Relaxed structures from a DFT study of these cases:
- an O vacancy with added H and F near the interface of amorphous Al2O3 on amorphous InGaZn4O7
- an O vacancy near the interface of amorphous Al2O3 on amorphous InGaZn4O7

They can include metastable forms and reference structures, such as a clean host or a free molecule. Learned potentials proposed many of the starting structures, and made any amorphous part.

A periodic cell (Al52FGa11HIn11O154Zn44, charge +2), relaxed in r2SCAN:
274
Lattice="11 0 0 0 11 0 0 0 25.5228" pbc="T T T"
Al 3.607 1.338 0.047
Zn 3.516 4.344 0.073
Zn 0.542 1.312 0.223
O 5.476 3.861 0.215
O 8.567 7.763 0.199
Al 10.673 4.554 0.361
Zn 2.242 6.966 0.411
Zn 5.09 8.657 0.417
Ga 6.641 0.502 0.525
Zn 10.514 7.892 0.472
O 7.004 9.732 0.593
In 7.576 5.836 0.712
O 3.203 8.835 0.805
Zn 8.612 2.32 1.434
O 2.981 5.577 1.45
O 6.017 7.211 1.454
O 3.907 1.893 1.705
O 10.416 1.559 1.848
O 6.86 1.375 2.133
O 7.743 3.986 2.093
O 0.877 7.598 2.093
In 7.746 8.469 2.143
O 10.839 4.456 2.156
In 5.685 3.187 2.286
Zn 4.459 6.513 2.366
Zn 1.335 5.689 2.575
O 8.698 6.611 2.587
Zn 2.359 8.905 2.637
Zn 10.717 10.898 2.802
O 9.542 9.37 2.978
Ga 3.047 0.957 3.063
O 1.671 10.686 3.05
Zn 0.328 2.768 3.18
O 4.878 4.879 3.322
Zn 10.481 7.681 3.511
In 8.94 4.818 3.645
O 3.813 7.915 3.601
O 6.963 9.597 3.683
Zn 6.332 0.601 3.839
O 2.147 2.423 3.849
O 4.414 10.976 3.802
O 5.427 2.494 4.42
O 1.951 5.475 4.436
Zn 5.238 8.998 4.438
In 3.434 3.861 4.64
Ga 8.668 10.035 4.622
O 10.201 3.378 4.729
O 10.306 0.186 4.802
Zn 5.741 5.791 4.809
O 0.95 8.401 4.807
O 9.942 6.337 5.04
Zn 2.62 7.308 5.035
Zn 1.075 10.357 5.187
O 7.554 5.024 5.271
O 7.686 0.469 5.359
O 6.365 7.413 5.557
Zn 4.372 0.629 5.662
In 0.374 4.867 5.728
O 8.928 8.675 5.846
Zn 9.431 1.615 5.882
Ga 8.138 6.885 5.899
O 2.511 0.324 6.144
O 4.646 4.695 6.073
In 6.452 3.283 6.164
O 5.061 9.816 6.216
In 10.795 8.03 6.552
O 1.838 3.632 6.654
Zn 1.493 1.72 6.833
O 3.313 7.776 6.765
Zn 6.676 10.801 6.909
O 5.462 1.496 7.077
O 8.213 2.509 7.14
Zn 5.4 8.176 7.213
Zn 2.92 9.663 7.345
O 0.578 6.233 7.391
O 0.832 9.597 7.38
O 10.746 1.555 7.56
O 8.662 6.859 7.727
Zn 4.67 5.159 7.928
Zn 2.383 6.842 8.115
O 6.222 4.066 8.22
O 6.801 9.592 8.417
Zn 9.705 2.907 8.496
Ga 1.95 3.869 8.502
O 5.553 6.793 8.541
Zn 4.232 1.27 8.551
Zn 0.096 10.909 8.573
Zn 6.978 2.351 8.723
Zn 7.261 5.672 8.786
Zn 10.189 5.771 8.803
O 3.869 10.389 8.918
O 2.628 2.239 8.998
O 3.087 5.198 9.074
In 8.392 8.474 9.189
O 8.772 4.517 9.275
O 0.36 4.084 9.365
O 2.255 7.935 9.642
O 9.522 10.205 9.625
O 5.704 1.446 9.93
Zn 5.673 10.235 9.986
O 8.568 2.102 10.101
O 10.239 7.253 10.092
O 1.148 0.075 10.248
Zn 5.535 7.334 10.387
O 7.494 7.065 10.472
Ga 8.477 0.375 10.704
Ga 0.918 7.44 10.731
In 2.83 9.709 10.66
In 2.144 1.788 11.009
Ga 8.424 3.803 10.979
Zn 3.516 5.231 11.013
O 4.712 8.879 11.199
Zn 0.354 4.443 11.31
Zn 10.76 10.088 11.302
O 7.132 10.346 11.285
Ga 5.466 2.512 11.374
O 6.654 3.936 11.415
O 3.796 3.356 11.629
O 1.612 5.949 11.722
O 3.452 0.407 11.847
O 9.579 4.981 11.847
Zn 8.927 6.934 11.826
O 1.11 8.838 11.918
O 4.9 6.185 11.964
O 0.628 2.698 12.12
O 9.606 0.376 12.176
O 9.31 8.652 12.649
Zn 6.457 5.375 12.767
Zn 4.774 7.957 12.934
Ga 10.133 1.887 13.014
Zn 7.709 9.673 13.005
O 5.694 1.643 13.1
O 8.558 2.874 13.194
Al 4.123 0.706 13.429
Al 1.861 6.477 13.425
Zn 10.94 8.793 13.607
Zn 4.203 3.583 13.677
O 7.997 6.141 13.709
Zn 9.402 4.783 13.84
O 3.009 7.742 13.751
F 2.667 4.996 13.912
O 3.201 2.018 14.113
O 6.327 8.345 14.109
Ga 7.045 2.435 14.192
O 0.366 6.96 14.219
Zn 1.432 2.715 14.261
O 6.032 4.096 14.329
O 4.221 10.161 14.335
O 0.036 1.357 14.457
O 0.011 4.108 14.511
O 7.17 10.688 14.62
O 1.197 9.833 14.676
Al 2.801 9.109 14.858
Al 7.529 7.301 15.007
Al 5.761 9.766 15.271
Al 0.309 0.082 15.564
H 2.079 5.776 15.752
O 9.074 7.852 15.821
O 7.792 1.916 15.86
Al 10.841 6.926 15.924
Al 8.081 0.196 16.012
O 9.67 10.468 15.969
Al 5.9 4.697 16.082
O 1.884 3.235 16.231
Al 0.276 4.284 16.246
O 4.127 5.357 16.207
O 6.626 6.359 16.195
O 4.945 3.011 16.368
O 1.35 5.832 16.383
O 9.922 5.529 16.528
O 3.107 8.572 16.463
O 5.334 0.056 16.613
O 6.443 8.843 16.693
Al 3.432 3.778 16.771
O 7.415 4.138 17.015
O 0.305 8.292 17.019
Al 9.705 9.04 17
O 0.927 0.546 17.053
Al 4.929 1.566 17.393
O 10.721 3.108 17.389
Al 1.358 2.104 17.605
Al 7.786 2.491 17.599
Al 8.564 5.33 17.613
Al 3.497 6.156 17.727
Al 6.371 7.392 17.805
Al 1.943 8.659 17.759
O 7.695 10.997 17.761
O 3.247 1.614 17.947
Al 6.092 10.138 17.995
O 3.143 4.506 18.321
O 6.23 2.278 18.449
O 5.051 6.418 18.521
O 7.756 6.573 18.566
O 2.433 7.198 18.623
O 9.454 9.438 18.694
O 9.007 1.903 18.785
O 2.177 10.018 18.845
Al 10.344 3.139 19.149
O 9.159 4.535 19.119
O 5.883 8.752 19.078
Al 8.993 0.164 19.233
Al 3.228 0.38 19.248
O 5.044 0.164 19.258
O 1.257 2.758 19.276
Al 5.787 3.084 19.922
Al 2.516 4.003 19.92
O 1.078 5.301 20.087
Al 9.969 8.484 20.076
O 6.488 4.673 20.166
Al 8.188 5.597 20.203
Al 5.206 5.887 20.211
O 0.694 8.389 20.169
O 10.658 0.267 20.283
O 4.025 2.974 20.323
Al 1.941 6.966 20.352
Al 1.161 10.121 20.448
O 9.332 6.96 20.481
O 7.775 10.884 20.535
Al 4.99 8.607 20.611
O 3.587 5.505 20.734
Al 6.095 0.31 20.803
O 2.457 0.352 20.834
O 10.418 3.08 21
O 3.277 8.289 21.001
O 5.847 7.158 21.248
O 6.029 2.004 21.291
Al 0.437 4.449 21.468
O 9.456 9.168 21.63
O 5.301 9.983 21.639
Al 10.73 1.46 21.682
Al 4.414 2.524 22.02
O 2.082 3.815 21.976
O 8.352 5.548 22.06
O 1.8 6.627 22.168
Al 9.01 7.306 22.216
Al 8.404 10.493 22.242
O 0.921 10.047 22.387
O 9.223 1.135 22.539
Al 2.337 0.276 22.615
Al 3.258 5.318 22.567
O 3.979 1.061 22.844
Al 2.949 8.036 22.786
O 1.075 1.615 22.916
O 4.705 4.046 22.897
O 10.725 4.838 23.033
O 6.857 0.25 23.078
O 7.62 7.922 23.056
O 4.194 6.799 23.206
Al 5.961 7.209 23.153
O 10.423 7.5 23.296
O 7.52 3.367 23.444
Al 8.901 4.587 23.4
Al 10.619 9.303 23.431
Al 5.08 10.524 23.414
O 3.245 9.796 23.502
Al 7.887 1.642 23.58
Al 0.791 6.353 23.702
Al 1.616 3.242 23.76
O 8.986 9.942 23.908
Al 6.029 4.209 24.084
O 2.24 5.044 24.096
O 5.731 8.851 24.118
O 6.536 5.866 24.264
O 1.918 7.835 24.265
Al 7.712 8.9 24.578
O 3.016 2.71 24.718
Al 2.119 9.551 25.039
O 5.037 0.385 25.127
O 0.383 3.135 25.111
O 0.299 9.527 25.134
O 9.049 4.711 25.18
O 8.024 1.472 25.306
O 2.164 0.311 25.494
O 0.328 6.128 25.464

A periodic cell (Al52FGa11HIn11O154Zn44, charge +2), relaxed in r2SCAN:
274
Lattice="11 0 0 0 11 0 0 0 25.5228" pbc="T T T"
Al 3.61 1.382 0.038
Zn 3.523 4.39 0.081
Zn 0.546 1.365 0.224
O 5.48 3.894 0.197
O 8.561 7.785 0.187
Al 10.664 4.594 0.365
Zn 2.228 6.999 0.425
Zn 5.087 8.665 0.407
Ga 6.633 0.522 0.526
Zn 10.505 7.928 0.499
O 6.994 9.752 0.589
In 7.565 5.844 0.697
O 3.206 8.881 0.814
Zn 8.609 2.326 1.438
O 6.005 7.22 1.446
O 2.979 5.613 1.462
O 3.925 1.904 1.7
O 10.418 1.578 1.847
O 6.861 1.383 2.135
O 7.752 3.998 2.084
O 0.88 7.615 2.113
In 7.742 8.472 2.135
O 10.845 4.479 2.156
In 5.693 3.21 2.291
Zn 4.462 6.525 2.395
Zn 1.346 5.702 2.609
O 8.691 6.614 2.576
Zn 2.378 8.908 2.657
Zn 10.703 10.907 2.784
O 9.546 9.366 2.968
O 1.669 10.696 3.041
Ga 3.053 0.972 3.054
Zn 0.335 2.787 3.188
O 4.875 4.891 3.346
Zn 10.493 7.692 3.551
O 3.801 7.911 3.643
In 8.948 4.83 3.651
O 6.957 9.591 3.68
O 2.16 2.434 3.839
O 4.404 10.988 3.813
Zn 6.321 0.618 3.854
O 5.464 2.51 4.406
O 1.953 5.468 4.469
Zn 5.263 8.964 4.459
Ga 8.665 10.021 4.621
O 10.206 3.378 4.732
In 3.437 3.856 4.68
O 10.302 0.172 4.795
Zn 5.746 5.776 4.85
O 0.958 8.4 4.859
O 9.965 6.325 5.05
Zn 2.629 7.293 5.104
Zn 1.082 10.356 5.121
O 7.571 5.027 5.289
O 7.676 0.44 5.369
O 6.373 7.404 5.591
Zn 4.322 0.565 5.681
In 0.383 4.84 5.771
O 8.947 8.658 5.834
Zn 9.44 1.585 5.893
Ga 8.152 6.877 5.92
O 4.659 4.675 6.115
O 2.464 0.247 6.174
In 6.457 3.261 6.176
O 5.021 9.765 6.228
In 10.795 7.989 6.607
O 1.847 3.587 6.679
Zn 1.527 1.669 6.948
O 3.298 7.689 6.864
Zn 6.646 10.771 6.903
O 5.43 1.458 7.051
O 8.221 2.48 7.134
Zn 5.378 8.138 7.257
O 0.594 6.184 7.444
Zn 2.897 9.597 7.365
O 10.738 1.482 7.576
O 0.868 9.439 7.562
O 8.731 6.877 7.749
Zn 4.686 5.125 7.995
O 6.254 4.031 8.233
Zn 2.352 6.814 8.267
O 6.75 9.573 8.418
Zn 9.742 2.873 8.495
Ga 1.99 3.821 8.535
Zn 4.25 1.169 8.555
O 5.609 6.756 8.578
Zn 0.103 10.848 8.6
Zn 7.004 2.311 8.725
Zn 7.309 5.637 8.788
O 2.614 2.127 8.943
Zn 10.285 5.758 8.943
O 3.867 10.286 8.95
O 3.13 5.102 9.161
In 8.329 8.457 9.171
O 8.825 4.491 9.255
O 0.407 3.998 9.423
O 9.503 10.132 9.612
O 5.723 1.386 9.905
O 2.412 7.64 9.952
Zn 5.648 10.167 10.042
O 8.595 2.05 10.082
O 10.438 7.157 10.285
O 1.158 10.965 10.265
Zn 5.55 7.272 10.441
O 7.55 7.029 10.482
Ga 8.501 0.328 10.703
In 2.835 9.58 10.688
In 2.191 1.667 10.98
Ga 8.47 3.75 10.954
Ga 1.072 7.237 11.113
Zn 3.45 5.148 11.189
O 4.74 8.799 11.313
Zn 10.73 9.9 11.265
O 7.132 10.33 11.29
Ga 5.48 2.441 11.356
O 6.705 3.833 11.43
Zn 0.429 4.346 11.381
O 3.806 3.221 11.654
O 3.522 0.296 11.815
O 9.625 4.904 11.813
Zn 9.026 6.909 11.81
O 4.947 6.092 11.97
O 1.182 8.841 12.025
O 9.659 0.306 12.14
O 0.719 2.576 12.142
O 1.657 5.724 12.089
O 9.341 8.666 12.625
Zn 6.518 5.318 12.74
Ga 10.207 1.786 12.977
Zn 4.621 7.75 13.015
Zn 7.676 9.569 12.974
O 5.719 1.576 13.113
O 8.682 2.836 13.193
Al 4.148 0.517 13.418
Zn 10.984 8.781 13.633
O 8.061 6.106 13.667
Zn 4.352 3.282 13.759
Zn 9.524 4.8 13.788
O 2.894 7.43 13.956
Ga 7.138 2.418 14.117
F 2.911 4.657 14.122
Al 1.687 6.016 14.053
O 6.319 8.246 14.126
O 3.236 1.768 14.18
Zn 1.527 2.632 14.212
O 0.126 6.94 14.158
O 6.152 4.052 14.304
O 0.272 4.268 14.354
O 4.188 9.957 14.36
O 0.07 1.349 14.487
O 7.169 10.603 14.603
Al 2.796 8.881 14.922
O 1.245 9.734 14.855
Al 7.591 7.254 14.953
Al 5.768 9.696 15.25
Al 0.339 0.076 15.601
O 7.795 1.889 15.795
O 9.047 7.88 15.838
Al 10.79 6.917 15.891
Al 8.082 0.179 15.958
Al 5.963 4.725 16.024
O 1.419 5.889 16.046
O 9.681 10.473 15.961
O 4.346 5.619 16.064
O 1.912 3.23 16.171
O 4.77 3.179 16.235
Al 0.353 4.332 16.158
O 6.859 6.323 16.258
O 9.893 5.494 16.446
Al 3.326 4.191 16.454
O 5.286 0.116 16.57
O 3.107 8.304 16.602
O 6.337 8.877 16.727
O 7.379 4.073 17.008
Al 9.663 9.056 17
O 0.909 0.543 17.114
O 0.244 8.263 17.053
Al 4.779 1.691 17.181
O 10.748 3.134 17.283
Al 3.533 6.538 17.374
Al 7.72 2.412 17.547
Al 8.467 5.369 17.504
Al 1.419 2.137 17.557
O 7.682 0.061 17.717
Al 1.807 8.755 17.748
O 3.209 1.569 17.947
Al 6.413 7.492 17.859
Al 6.056 10.246 18.004
O 3.089 4.81 18.078
O 6.1 2.271 18.308
H 1.472 6.468 18.384
O 4.931 6.698 18.488
O 7.742 6.599 18.589
O 2.17 7.13 18.562
O 8.988 1.95 18.739
O 9.441 9.484 18.689
O 2.224 9.995 18.858
Al 10.331 3.207 19.038
O 9.166 4.601 19.032
O 6.045 8.855 19.134
Al 8.989 0.218 19.218
O 1.282 2.928 19.171
O 5.033 0.131 19.334
Al 3.261 0.383 19.251
Al 2.54 4.176 19.676
Al 5.727 3.124 19.786
O 6.424 4.725 20.026
O 1.082 5.397 20.07
Al 8.197 5.629 20.145
Al 5.16 5.962 20.113
Al 9.96 8.53 20.073
O 3.977 3.122 20.196
O 0.696 8.435 20.167
O 10.657 0.31 20.264
Al 1.983 7.024 20.458
O 9.351 6.994 20.465
Al 1.144 10.169 20.466
O 7.781 10.967 20.527
Al 5.043 8.662 20.593
O 3.528 5.617 20.662
O 2.429 0.403 20.81
Al 6.094 0.362 20.86
O 10.445 3.112 20.912
O 3.293 8.327 20.966
O 5.95 2.086 21.19
O 5.835 7.172 21.214
Al 0.483 4.444 21.425
O 9.451 9.215 21.62
Al 10.726 1.518 21.655
O 5.308 9.999 21.673
Al 4.332 2.622 21.914
O 2.112 3.865 22.008
O 8.341 5.563 22.012
O 1.81 6.688 22.202
Al 9.01 7.322 22.195
Al 8.411 10.553 22.221
O 0.917 10.09 22.386
O 9.234 1.19 22.536
Al 2.33 0.342 22.603
Al 3.257 5.356 22.559
O 3.965 1.142 22.781
O 4.694 4.107 22.844
Al 2.971 8.098 22.803
O 1.065 1.672 22.896
O 6.842 0.339 23.004
O 10.736 4.864 22.983
O 7.623 7.938 23.038
Al 5.966 7.232 23.121
O 4.197 6.845 23.181
O 10.421 7.535 23.278
O 7.516 3.404 23.421
Al 8.904 4.62 23.365
Al 10.605 9.34 23.432
Al 5.073 10.574 23.408
O 3.244 9.857 23.494
Al 7.89 1.69 23.576
Al 0.785 6.389 23.709
Al 1.617 3.299 23.762
O 8.958 9.983 23.892
Al 6.014 4.237 24.05
O 2.245 5.106 24.111
O 5.739 8.886 24.109
O 6.528 5.893 24.239
O 1.929 7.888 24.277
Al 7.701 8.917 24.567
O 3.013 2.758 24.723
Al 2.11 9.593 25.05
O 5.04 0.439 25.093
O 0.38 3.182 25.106
O 9.052 4.749 25.148
O 0.284 9.561 25.134
O 8.011 1.496 25.298
O 2.161 0.356 25.481
O 0.314 6.17 25.461

A periodic cell (Al52FGa11HIn11O154Zn44, charge +2), relaxed in HSE06:
274
Lattice="11 0 0 0 11 0 0 0 25.5228" pbc="T T T"
Al 3.606 1.36 0.021
Zn 3.538 4.375 0.051
Zn 0.546 1.357 0.175
O 5.489 3.881 0.185
O 8.565 7.787 0.178
Al 10.677 4.596 0.329
Zn 2.239 6.98 0.365
Zn 10.516 7.924 0.44
Zn 5.091 8.663 0.383
Ga 6.64 0.515 0.497
O 7 9.748 0.569
In 7.585 5.858 0.68
O 3.2 8.856 0.769
Zn 8.619 2.318 1.407
O 2.992 5.615 1.424
O 6.021 7.225 1.424
O 3.928 1.889 1.681
O 10.434 1.574 1.821
O 6.865 1.379 2.104
O 7.771 3.997 2.063
O 10.862 4.484 2.118
O 0.876 7.611 2.091
In 7.747 8.477 2.108
In 5.724 3.205 2.25
Zn 4.466 6.534 2.354
Zn 1.357 5.707 2.559
O 8.67 6.613 2.563
Zn 2.374 8.908 2.598
Zn 10.707 10.911 2.764
O 9.542 9.373 2.945
Ga 3.064 0.975 3.041
O 1.683 10.698 3.032
Zn 0.339 2.8 3.151
O 4.892 4.89 3.287
Zn 10.484 7.697 3.51
In 8.947 4.831 3.625
O 3.812 7.927 3.601
O 6.969 9.601 3.641
O 4.406 0.02 3.838
Zn 6.32 0.642 3.84
O 2.174 2.44 3.829
O 5.512 2.545 4.362
O 1.97 5.466 4.432
Zn 5.285 8.969 4.423
In 3.47 3.87 4.583
Ga 8.66 10.021 4.589
O 10.219 3.404 4.696
O 10.299 0.174 4.773
Zn 5.774 5.739 4.805
O 0.95 8.403 4.834
O 9.962 6.327 5.014
Zn 2.626 7.316 5.043
Zn 1.083 10.355 5.081
O 7.585 5.014 5.27
O 7.686 0.437 5.351
O 6.369 7.381 5.54
Zn 4.292 0.5 5.721
In 0.396 4.858 5.713
O 8.939 8.65 5.793
Zn 9.412 1.562 5.892
Ga 8.146 6.874 5.879
O 4.643 4.661 6.056
O 2.426 0.239 6.193
In 6.445 3.244 6.155
O 5.098 9.758 6.202
In 10.78 8.002 6.55
O 1.79 3.599 6.695
Zn 1.461 1.698 6.848
O 3.272 7.739 6.809
Zn 6.662 10.782 6.904
O 5.403 1.466 7.045
O 8.187 2.465 7.132
Zn 5.335 8.115 7.185
O 0.561 6.202 7.384
Zn 2.792 9.598 7.433
O 0.783 9.453 7.547
O 10.717 1.486 7.581
O 8.688 6.882 7.715
Zn 4.666 5.126 7.927
O 6.229 4.045 8.189
Zn 2.332 6.805 8.172
Zn 9.694 2.867 8.491
Ga 1.941 3.822 8.537
O 5.575 6.764 8.528
O 6.821 9.643 8.459
Zn 4.216 1.211 8.562
Zn 0.078 10.861 8.628
Zn 6.961 2.336 8.729
Zn 7.28 5.658 8.737
Zn 10.224 5.758 8.855
O 3.84 10.331 8.934
O 2.611 2.188 9.03
O 3.099 5.136 9.093
O 8.776 4.498 9.247
In 8.369 8.466 9.157
O 0.363 4.06 9.407
O 9.508 10.144 9.671
O 2.329 7.797 9.775
O 5.691 1.417 9.928
Zn 5.685 10.217 10.031
O 8.564 2.071 10.092
O 10.323 7.182 10.186
O 1.157 10.994 10.293
Zn 5.553 7.3 10.383
O 7.529 7.07 10.451
Ga 8.488 0.351 10.718
In 2.842 9.638 10.686
Ga 8.431 3.779 10.943
Ga 0.984 7.346 10.877
In 2.158 1.701 11.032
Zn 3.518 5.162 11.065
O 4.739 8.844 11.222
Zn 10.746 9.986 11.342
Ga 5.465 2.446 11.396
O 6.675 3.852 11.436
Zn 0.367 4.385 11.366
O 7.128 10.383 11.353
O 3.808 3.281 11.671
O 9.573 4.917 11.845
Zn 8.959 6.917 11.813
O 3.475 0.331 11.868
O 1.642 5.855 11.879
O 4.935 6.151 11.941
O 1.148 8.802 11.99
O 0.656 2.623 12.123
O 9.623 0.34 12.174
O 9.379 8.616 12.711
Zn 6.466 5.318 12.758
Ga 10.167 1.832 13.02
Zn 4.79 7.9 12.95
Zn 7.778 9.661 13.023
O 5.678 1.606 13.144
O 8.601 2.818 13.232
Al 4.117 0.595 13.463
Al 1.914 6.307 13.616
Zn 4.261 3.406 13.749
O 8.009 6.128 13.672
Zn 0.032 8.691 13.678
Zn 9.392 4.731 13.845
O 3.052 7.616 13.826
F 2.742 4.829 14.017
O 6.361 8.323 14.139
O 3.196 1.877 14.163
Ga 7.071 2.413 14.185
Zn 1.458 2.654 14.288
O 6.076 4.07 14.334
O 0.091 1.266 14.437
O 0.438 6.887 14.373
O 4.218 10.052 14.406
O 0.061 4.088 14.462
O 7.197 10.68 14.633
O 1.264 9.729 14.828
Al 7.577 7.269 14.979
Al 2.84 8.944 14.957
Al 5.804 9.758 15.281
Al 0.35 0.042 15.599
O 9.077 7.864 15.842
O 7.787 1.922 15.854
Al 8.105 0.215 16.01
Al 10.737 6.87 16.001
O 9.683 10.47 15.982
Al 5.89 4.729 16.065
O 4.214 5.539 16.118
O 1.862 3.261 16.228
Al 0.176 4.22 16.208
O 6.764 6.342 16.238
O 4.783 3.124 16.295
O 9.711 5.427 16.327
O 5.308 0.109 16.61
Al 3.338 4.064 16.636
O 3.091 8.271 16.569
O 1.116 5.763 16.682
O 6.42 8.897 16.728
Al 9.684 9.059 17.021
O 0.922 0.555 17.083
O 7.294 4.084 17.059
O 0.246 8.257 17.088
Al 4.805 1.658 17.27
O 10.665 3.037 17.344
Al 8.422 5.337 17.524
Al 3.544 6.478 17.535
Al 1.387 2.12 17.597
Al 7.701 2.432 17.609
H 1.186 5.853 17.648
O 7.688 0.081 17.753
Al 6.421 7.485 17.848
Al 1.853 8.639 17.837
O 3.204 1.581 17.968
Al 6.078 10.234 18.026
O 3.153 4.729 18.211
O 6.103 2.264 18.382
O 5.03 6.592 18.493
O 7.763 6.605 18.57
O 2.356 7.176 18.643
O 9.419 9.486 18.699
O 8.934 1.959 18.828
O 2.19 10.019 18.835
O 9.166 4.598 19.034
Al 10.308 3.179 19.099
O 5.986 8.829 19.114
Al 8.977 0.215 19.248
O 1.255 2.903 19.202
O 5.029 0.133 19.329
Al 3.247 0.367 19.252
Al 2.533 4.133 19.779
Al 5.731 3.12 19.851
O 6.454 4.71 20.076
O 1.081 5.351 20.083
Al 8.202 5.632 20.15
Al 5.184 5.939 20.144
O 0.69 8.437 20.143
Al 9.962 8.532 20.072
O 10.649 0.309 20.261
O 3.983 3.071 20.255
Al 1.972 6.991 20.372
Al 1.146 10.162 20.44
O 9.329 7.007 20.462
O 7.764 10.93 20.54
Al 5.02 8.649 20.599
O 3.569 5.57 20.705
O 2.426 0.393 20.809
Al 6.086 0.351 20.86
O 10.429 3.101 20.955
O 3.294 8.326 20.982
O 5.967 2.067 21.239
O 5.84 7.175 21.222
Al 0.476 4.437 21.439
O 9.46 9.211 21.626
Al 10.728 1.493 21.665
O 5.305 9.994 21.666
Al 4.344 2.593 21.958
O 2.108 3.843 21.997
O 8.359 5.562 22.011
O 1.812 6.667 22.16
Al 9.007 7.32 22.191
Al 8.402 10.534 22.229
O 0.908 10.094 22.367
O 9.228 1.168 22.531
Al 3.26 5.352 22.549
Al 2.326 0.32 22.593
O 3.958 1.114 22.801
Al 2.964 8.074 22.767
O 1.066 1.655 22.9
O 4.696 4.084 22.873
O 6.842 0.317 23.018
O 10.737 4.862 22.99
O 7.623 7.932 23.034
Al 5.963 7.228 23.118
O 4.197 6.833 23.189
O 10.419 7.527 23.265
O 7.53 3.402 23.418
Al 8.912 4.618 23.36
Al 10.603 9.331 23.397
Al 5.065 10.556 23.401
O 3.238 9.839 23.479
Al 7.885 1.682 23.554
Al 1.62 3.289 23.748
Al 0.79 6.384 23.669
O 8.962 9.97 23.888
Al 6.032 4.234 24.048
O 2.249 5.093 24.091
O 5.741 8.877 24.094
O 6.536 5.889 24.238
O 1.917 7.878 24.232
Al 7.702 8.912 24.555
O 3 2.739 24.723
Al 2.109 9.58 25.007
O 5.037 0.416 25.092
O 0.377 3.178 25.08
O 9.057 4.756 25.139
O 0.289 9.556 25.098
O 8.008 1.494 25.274
O 0.328 6.168 25.431
O 2.161 0.335 25.473
